Relaxed point defects in TlLuS2 (R-3m)

Each is one defect in a periodic cell, named by the atoms that it adds and removes. Nearby atoms may have rearranged, and its site needn't be the most stable one. Unless it was free, the lattice is the bulk crystal's, which may come from another functional.

One S vacancy (Lu12S23Tl12, charge +2), relaxed in r2SCAN+rVV10:
47
Lattice="-7.7951 2.2503 -7.4728 -1.9488 -7.8759 -7.4728 -9.7439 1.1251 7.4728" pbc="T T T"
Lu -9.735 -3.153 -11.366
S -5.883 -5.641 -9.776
S -7.831 -2.27 -9.774
S -11.645 -2.248 -9.763
Tl -15.589 -4.48 -7.534
Tl -9.724 -1.129 -7.538
Tl -5.881 -1.139 -7.522
Tl -7.811 2.247 -7.451
Tl -11.667 -4.501 -7.254
Tl -7.812 -4.512 -7.246
S -11.78 -0.049 -5.262
S -7.788 -6.75 -5.182
S -13.617 -3.391 -5.235
S -9.738 -3.372 -5.184
S -5.878 -3.39 -5.225
S -3.828 -6.791 -5.103
S -17.593 -3.403 -5.15
S -7.795 0.085 -5.109
Lu -9.948 1.007 -3.882
Lu -5.651 1.027 -3.899
Lu -15.609 -2.26 -3.751
Lu -13.613 -5.626 -3.724
Lu -9.723 -5.614 -3.693
Lu -5.822 -5.632 -3.716
Lu -11.711 -2.278 -3.715
Lu -7.79 -2.219 -3.716
Lu -3.908 -2.249 -3.738
Lu -13.679 1.122 -3.709
S -7.778 -4.485 -2.261
S -13.672 -1.142 -2.255
S -9.751 -1.089 -2.28
S -5.828 -1.072 -2.291
S -1.962 -1.126 -2.267
S -11.667 2.229 -2.278
S -11.7 -4.498 -2.241
S -15.595 2.248 -2.237
Tl -13.669 -3.396 -0.051
Tl -9.73 -3.379 -0.058
Tl -5.868 -3.386 -0.061
Tl -11.653 0.023 -0.121
Tl -3.895 0.023 -0.071
Tl -7.788 0.015 0.223
S -11.687 -2.164 2.195
S -7.802 -2.22 2.244
S -13.567 1.092 2.186
S -9.717 1.143 2.282
Lu -9.733 -1.091 3.754

One S vacancy (Lu12S23Tl12, charge -2), relaxed in r2SCAN+rVV10:
47
Lattice="-7.7951 2.2503 -7.4728 -1.9488 -7.8759 -7.4728 -9.7439 1.1251 7.4728" pbc="T T T"
Lu -9.773 -3.271 -11.144
S -11.768 -2.175 -9.791
S -5.819 -5.675 -9.7
S -7.822 -2.202 -9.675
Tl -8.402 -4.838 -7.901
Tl -11.674 -4.501 -7.823
Tl -3.908 -4.502 -7.475
Tl -9.786 -1.297 -7.482
Tl -5.854 -1.13 -7.471
Tl -19.393 -4.444 -7.45
Tl -15.322 -4.423 -7.413
Tl -13.717 -1.155 -7.408
S -5.836 -3.369 -5.286
S -7.843 -6.772 -5.162
S -3.828 -6.739 -5.162
S -9.79 -3.401 -5.155
S -11.742 -0.027 -5.207
S -7.759 0.052 -5.172
S -13.694 -3.339 -5.056
S -17.609 -3.399 -4.967
Lu -5.869 -5.613 -3.832
Lu -7.794 -2.276 -3.829
Lu -3.887 -2.242 -3.806
Lu -9.811 1.089 -3.842
Lu -13.583 -5.627 -3.694
Lu -9.728 -5.62 -3.688
Lu -11.707 -2.266 -3.703
Lu -13.668 1.123 -3.709
Lu -5.771 1.054 -3.704
Lu -15.603 -2.249 -3.585
S -9.736 -1.102 -2.395
S -11.673 2.246 -2.403
S -7.748 -4.473 -2.316
S -5.818 -1.211 -2.323
S -1.965 -1.134 -2.261
S -11.68 -4.487 -2.204
S -13.608 -1.099 -2.153
S -15.575 2.255 -2.204
Tl -7.778 0.036 -0.376
Tl -4.056 0.06 -0.014
Tl -11.428 0.176 0.03
Tl -9.53 -3.186 0.064
S -11.651 -2.271 2.289
S -9.708 1.141 2.331
S -13.628 1.161 2.282
S -7.798 -2.304 2.411
Lu -9.718 -1.082 3.784

One Lu vacancy (Lu11S24Tl12, charge -3), relaxed in r2SCAN+rVV10:
47
Lattice="-7.7951 2.2503 -7.4728 -1.9488 -7.8759 -7.4728 -9.7439 1.1251 7.4728" pbc="T T T"
Lu -9.736 -3.385 -11.212
S -5.855 -5.621 -9.789
S -7.793 -2.263 -9.786
S -9.728 -5.621 -9.724
S -11.654 -2.253 -9.743
Tl -15.649 -4.495 -7.662
Tl -11.631 -4.516 -7.287
Tl -7.801 -4.506 -7.257
Tl -9.73 -1.084 -7.281
S -7.665 -6.802 -5.28
S -13.627 -3.369 -5.254
S -9.722 -3.255 -5.272
S -3.883 -6.765 -5.164
S -17.553 -3.389 -5.235
S -7.795 0.006 -5.165
S -5.864 -3.393 -5.139
S -11.663 0.008 -5.14
Lu -13.603 -5.629 -3.785
Lu -15.612 -2.263 -3.799
Lu -5.882 -5.635 -3.694
Lu -11.661 -2.304 -3.74
Lu -7.815 -2.288 -3.697
Lu -3.894 -2.254 -3.743
Lu -9.725 1.128 -3.681
Lu -5.849 1.129 -3.744
Lu -13.667 1.173 -3.742
S -13.67 -1.143 -2.345
S -5.825 -1.101 -2.271
S -1.928 -1.118 -2.339
S -11.821 -4.456 -2.202
S -9.757 -1.138 -2.222
S -15.609 2.12 -2.209
S -11.704 2.234 -2.222
S -7.674 -4.436 -2.143
Tl -13.692 -3.366 -0.184
Tl -9.765 -3.435 -0.194
Tl -5.788 -3.344 -0.163
Tl -15.602 -0.051 -0.199
Tl -11.748 -0.038 0.154
Tl -3.845 -0.017 0.176
Tl -7.768 0.052 0.187
S -9.861 1.052 2.136
S -7.778 -2.246 2.217
S -11.71 -2.283 2.26
S -13.678 1.12 2.259
Lu -9.722 -1.095 3.689
Tl -9.737 1.121 7.25

One Tl vacancy (Lu12S24Tl11, charge -1), loosely relaxed in r2SCAN+rVV10:
47
Lattice="-7.7951 2.2503 -7.4728 -1.9488 -7.8759 -7.4728 -9.7439 1.1251 7.4728" pbc="T T T"
Lu -9.741 -3.387 -11.224
S -9.745 -5.626 -9.729
S -5.841 -5.632 -9.748
S -11.684 -2.244 -9.74
S -7.792 -2.246 -9.749
Tl -15.698 -4.5 -7.479
Tl -11.696 -4.48 -7.475
Tl -7.772 -4.489 -7.466
Tl -9.677 -1.024 -7.473
S -3.881 -6.756 -5.21
S -7.783 -6.748 -5.22
S -17.539 -3.377 -5.206
S -13.641 -3.379 -5.218
S -9.734 -3.368 -5.22
S -5.831 -3.371 -5.208
S -11.69 -0.003 -5.206
S -7.792 0.011 -5.207
Lu -5.821 -5.635 -3.75
Lu -15.597 -2.259 -3.752
Lu -5.857 1.132 -3.754
Lu -13.621 -5.632 -3.731
Lu -9.739 -5.625 -3.736
Lu -11.692 -2.265 -3.733
Lu -7.787 -2.229 -3.748
Lu -3.872 -2.241 -3.732
Lu -13.651 1.133 -3.732
Lu -9.737 1.129 -3.749
S -11.686 -4.509 -2.281
S -7.785 -4.497 -2.281
S -13.645 -1.127 -2.272
S -9.747 -1.126 -2.266
S -5.832 -1.123 -2.27
S -1.935 -1.118 -2.275
S -11.693 2.246 -2.264
S -15.595 2.257 -2.281
Tl -13.586 -3.46 -0.012
Tl -9.799 -3.477 -0.003
Tl -5.842 -3.375 -0.003
Tl -11.706 -0.01 -0.011
Tl -7.781 -0.019 -0.003
Tl -3.779 -0.002 -0.004
Tl -15.636 0.085 -0.003
S -9.731 1.128 2.243
S -11.68 -2.253 2.258
S -7.797 -2.252 2.257
S -13.639 1.132 2.262
Lu -9.74 -1.109 3.741

One interstitial S atom (Lu12S25Tl12, charge -2), relaxed in r2SCAN+rVV10:
49
Lattice="-7.7951 2.2503 -7.4728 -1.9488 -7.8759 -7.4728 -9.7439 1.1251 7.4728" pbc="T T T"
Lu -9.736 -3.395 -11.113
S -11.693 -2.18 -9.771
S -5.853 -5.552 -9.73
S -7.734 -2.297 -9.721
S -9.76 -5.632 -9.613
Tl -3.892 -4.844 -7.491
Tl -11.71 -4.502 -7.456
Tl -9.688 -1.089 -7.513
Tl -6.131 -0.935 -7.49
Tl -15.639 -4.569 -7.424
Tl -7.712 -4.456 -7.439
Tl -7.838 2.224 -7.415
S -13.64 -3.399 -5.27
S -7.785 -6.744 -5.224
S -17.603 -3.413 -5.194
S -9.727 -3.374 -5.225
S -11.634 0.033 -5.249
S -6.069 -3.513 -5.088
S -3.899 -6.795 -5.043
S -7.836 0.021 -5.046
Lu -3.897 -2.25 -4.149
Lu -15.587 -2.246 -3.816
Lu -11.71 -2.245 -3.813
Lu -13.641 1.109 -3.808
Lu -13.627 -5.597 -3.678
Lu -9.713 -5.607 -3.727
Lu -5.873 -5.639 -3.643
Lu -7.81 -2.267 -3.648
Lu -9.766 1.11 -3.634
Lu -5.862 1.142 -3.642
S -13.65 -1.131 -2.499
S -11.646 -4.455 -2.293
S -9.795 -1.187 -2.26
S -5.784 -1.159 -2.3
S -1.997 -1.15 -2.323
S -15.528 2.271 -2.297
S -7.827 -4.519 -2.157
S -11.763 2.23 -2.246
Tl -5.805 -3.346 -0.076
Tl -7.814 -0.01 0.019
Tl -3.837 0.04 -0.033
Tl -11.41 0.152 -0.02
Tl -9.821 -3.38 0.055
S -13.656 -1.135 0.626
S -7.814 -2.232 2.211
S -11.471 -2.382 2.383
S -9.703 1.149 2.374
S -13.648 1.384 2.382
Lu -9.715 -1.122 3.799

One interstitial Lu atom (Lu13S24Tl12, charge +3), relaxed in r2SCAN+rVV10:
49
Lattice="-7.7951 2.2503 -7.4728 -1.9488 -7.8759 -7.4728 -9.7439 1.1251 7.4728" pbc="T T T"
Tl -9.691 -5.591 -14.829
Lu -9.777 -3.412 -11.204
S -5.852 -5.703 -9.775
S -7.864 -2.221 -9.768
S -9.756 -5.632 -9.729
S -11.698 -2.295 -9.692
Tl -3.941 -5.085 -7.799
Tl -6.379 -0.863 -7.795
Tl -15.569 -4.464 -7.483
Tl -7.812 -4.512 -7.524
Tl -11.646 -4.393 -7.388
Tl -13.697 -1.159 -7.4
Tl -9.871 -1.119 -7.366
S -7.765 -6.761 -5.187
S -3.903 -6.766 -5.212
S -17.527 -3.369 -5.174
S -9.739 -3.349 -5.182
S -5.733 -3.311 -5.22
S -7.808 0 -5.214
S -13.646 -3.348 -5.138
S -11.743 -0.031 -5.126
Lu -13.607 -5.644 -3.775
Lu -9.703 -5.609 -3.751
Lu -9.741 1.121 -3.759
Lu -5.828 -5.62 -3.731
Lu -15.623 -2.269 -3.698
Lu -11.68 -2.267 -3.688
Lu -7.784 -2.236 -3.729
Lu -13.652 1.145 -3.692
Lu -5.898 1.114 -3.732
Lu -3.873 -2.236 -3.408
S -11.684 -4.534 -2.271
S -7.767 -4.485 -2.291
S -9.712 -1.127 -2.26
S -15.616 2.273 -2.27
S -11.673 2.276 -2.265
S -5.89 -1.107 -2.218
S -1.877 -1.082 -2.212
S -13.657 -1.125 -1.99
Tl -11.167 0.308 -0.298
Tl -9.701 -3.375 -0.009
Tl -3.956 -0.111 0.111
Tl -7.683 -0.014 0.079
Lu -13.633 -1.117 0.754
S -11.795 -2.199 2.245
S -13.648 1.011 2.245
S -9.704 1.146 2.244
S -7.775 -2.271 2.331
Lu -9.743 -1.089 3.697

One interstitial Tl atom (Lu12S24Tl13, charge +3), loosely relaxed in r2SCAN+rVV10:
49
Lattice="-7.7951 2.2503 -7.4728 -1.9488 -7.8759 -7.4728 -9.7439 1.1251 7.4728" pbc="T T T"
Tl -9.71 -5.604 -14.875
Lu -9.755 -3.442 -11.043
S -9.824 -5.672 -9.661
S -5.874 -5.573 -9.63
S -11.731 -2.318 -9.625
S -7.763 -2.301 -9.631
Tl -15.602 -4.477 -7.412
Tl -11.705 -4.519 -7.385
Tl -7.794 -4.5 -7.409
Tl -3.887 -4.48 -7.442
Tl -13.674 -1.143 -7.414
Tl -9.729 -1.147 -7.413
Tl -5.823 -1.12 -7.441
S -7.824 -6.706 -5.196
S -3.863 -6.68 -5.199
S -13.679 -3.45 -5.157
S -9.716 -3.424 -5.195
S -5.76 -3.324 -5.162
S -11.689 0 -5.224
S -7.717 -0.005 -5.199
S -17.577 -3.399 -5.13
Lu -11.693 -2.32 -3.868
Lu -13.7 1.156 -3.868
Lu -9.691 1.156 -3.889
Lu -5.84 -5.555 -3.781
Lu -15.657 -2.291 -3.755
Lu -7.729 -2.279 -3.777
Lu -9.667 -5.583 -3.599
Lu -5.909 1.149 -3.57
Lu -13.64 -5.557 -3.486
Lu -3.944 -2.279 -3.46
S -13.653 -1.133 -2.347
S -9.715 -1.149 -2.35
S -11.699 2.29 -2.349
S -7.755 -4.476 -2.213
S -11.651 -4.428 -2.198
S -5.921 -1.125 -2.15
S -15.507 2.25 -2.201
S -1.946 -1.122 -2.127
Tl -11.673 0.013 -1.262
Tl -9.732 -3.398 0.059
Tl -7.818 -0.004 0.084
Tl -3.91 0.024 0.061
Tl -11.713 -0.01 1.38
S -7.879 -2.247 2.318
S -11.686 -2.288 2.468
S -13.669 1.148 2.472
S -9.729 1.134 2.47
Lu -9.686 -1.159 3.989

One interstitial Tl atom (Lu12S24Tl13, charge +1), loosely relaxed in r2SCAN+rVV10:
49
Lattice="-7.7951 2.2503 -7.4728 -1.9488 -7.8759 -7.4728 -9.7439 1.1251 7.4728" pbc="T T T"
Tl -9.719 -5.617 -14.823
Lu -9.752 -3.391 -11.145
S -5.842 -5.593 -9.765
S -7.77 -2.254 -9.76
S -9.745 -5.629 -9.682
S -11.694 -2.275 -9.634
Tl -3.839 -5.15 -7.717
Tl -6.359 -0.772 -7.711
Tl -15.612 -4.564 -7.453
Tl -13.695 -1.157 -7.451
Tl -7.708 -4.45 -7.439
Tl -11.633 -4.448 -7.417
Tl -9.79 -1.122 -7.413
S -13.648 -3.415 -5.261
S -11.661 0.019 -5.257
S -7.755 -6.716 -5.222
S -17.575 -3.398 -5.188
S -9.697 -3.356 -5.218
S -3.901 -6.765 -5.108
S -5.853 -3.371 -5.055
S -7.806 0.003 -5.113
Lu -9.701 -5.603 -3.76
Lu -15.588 -2.244 -3.809
Lu -11.706 -2.248 -3.814
Lu -13.648 1.12 -3.817
Lu -13.63 -5.633 -3.747
Lu -5.846 -5.621 -3.663
Lu -7.794 -2.255 -3.656
Lu -9.747 1.122 -3.699
Lu -5.858 1.119 -3.675
Lu -3.886 -2.239 -3.511
S -13.645 -1.119 -2.43
S -11.662 -4.49 -2.336
S -9.779 -1.151 -2.268
S -11.733 2.234 -2.27
S -15.57 2.27 -2.331
S -7.818 -4.515 -2.2
S -5.871 -1.11 -2.157
S -1.899 -1.089 -2.186
Tl -11.212 0.281 -0.184
Tl -9.811 -3.365 0.026
Tl -7.726 0.025 0.053
Tl -3.925 -0.038 0.062
Tl -13.703 -1.181 0.585
S -7.836 -2.23 2.212
S -9.715 1.144 2.3
S -11.724 -2.255 2.374
S -13.656 1.096 2.364
Lu -9.749 -1.108 3.728

Lu in place of one Tl atom (Lu13S24Tl11, charge +2), relaxed in r2SCAN+rVV10:
48
Lattice="-7.7951 2.2503 -7.4728 -1.9488 -7.8759 -7.4728 -9.7439 1.1251 7.4728" pbc="T T T"
Lu -9.741 -3.364 -11.332
S -9.742 -5.621 -9.904
S -5.934 -5.592 -9.795
S -11.692 -2.338 -9.822
S -7.812 -2.346 -9.796
Tl -11.661 -4.559 -7.471
Tl -15.382 -4.52 -7.463
Tl -7.854 -4.535 -7.538
Tl -3.978 -4.36 -7.47
Tl -9.83 -1.316 -7.474
Tl -5.766 -1.268 -7.471
S -3.759 -6.829 -5.568
S -17.649 -3.447 -5.558
S -7.791 0.151 -5.558
S -5.845 -3.373 -5.184
S -11.747 -0.033 -5.206
S -7.888 -6.756 -5.115
S -9.793 -3.459 -5.114
S -13.571 -3.415 -5.127
Lu -9.734 1.131 -3.877
Lu -5.837 1.12 -3.854
Lu -5.874 -5.634 -3.792
Lu -7.819 -2.263 -3.792
Lu -15.566 -2.236 -3.793
Lu -3.933 -2.275 -3.685
Lu -11.669 -2.229 -3.687
Lu -13.609 1.133 -3.686
Lu -13.646 -5.622 -3.623
Lu -9.763 -5.643 -3.596
S -9.695 -1.051 -2.356
S -11.602 2.26 -2.358
S -7.746 -4.471 -2.279
S -13.65 -1.131 -2.296
S -5.917 -1.086 -2.346
S -11.699 -4.645 -1.915
S -1.85 -1.06 -1.918
S -15.713 2.313 -1.909
Tl -5.849 -3.376 -0.008
Tl -9.661 -3.188 0.013
Tl -4.109 0.022 -0.006
Tl -7.829 0.057 -0.004
Tl -11.635 0.035 0.052
S -11.673 -2.15 2.323
S -13.548 1.084 2.323
S -7.796 -2.168 2.351
S -9.75 1.115 2.421
Lu -9.745 -1.133 3.86
Lu -9.746 1.122 7.45
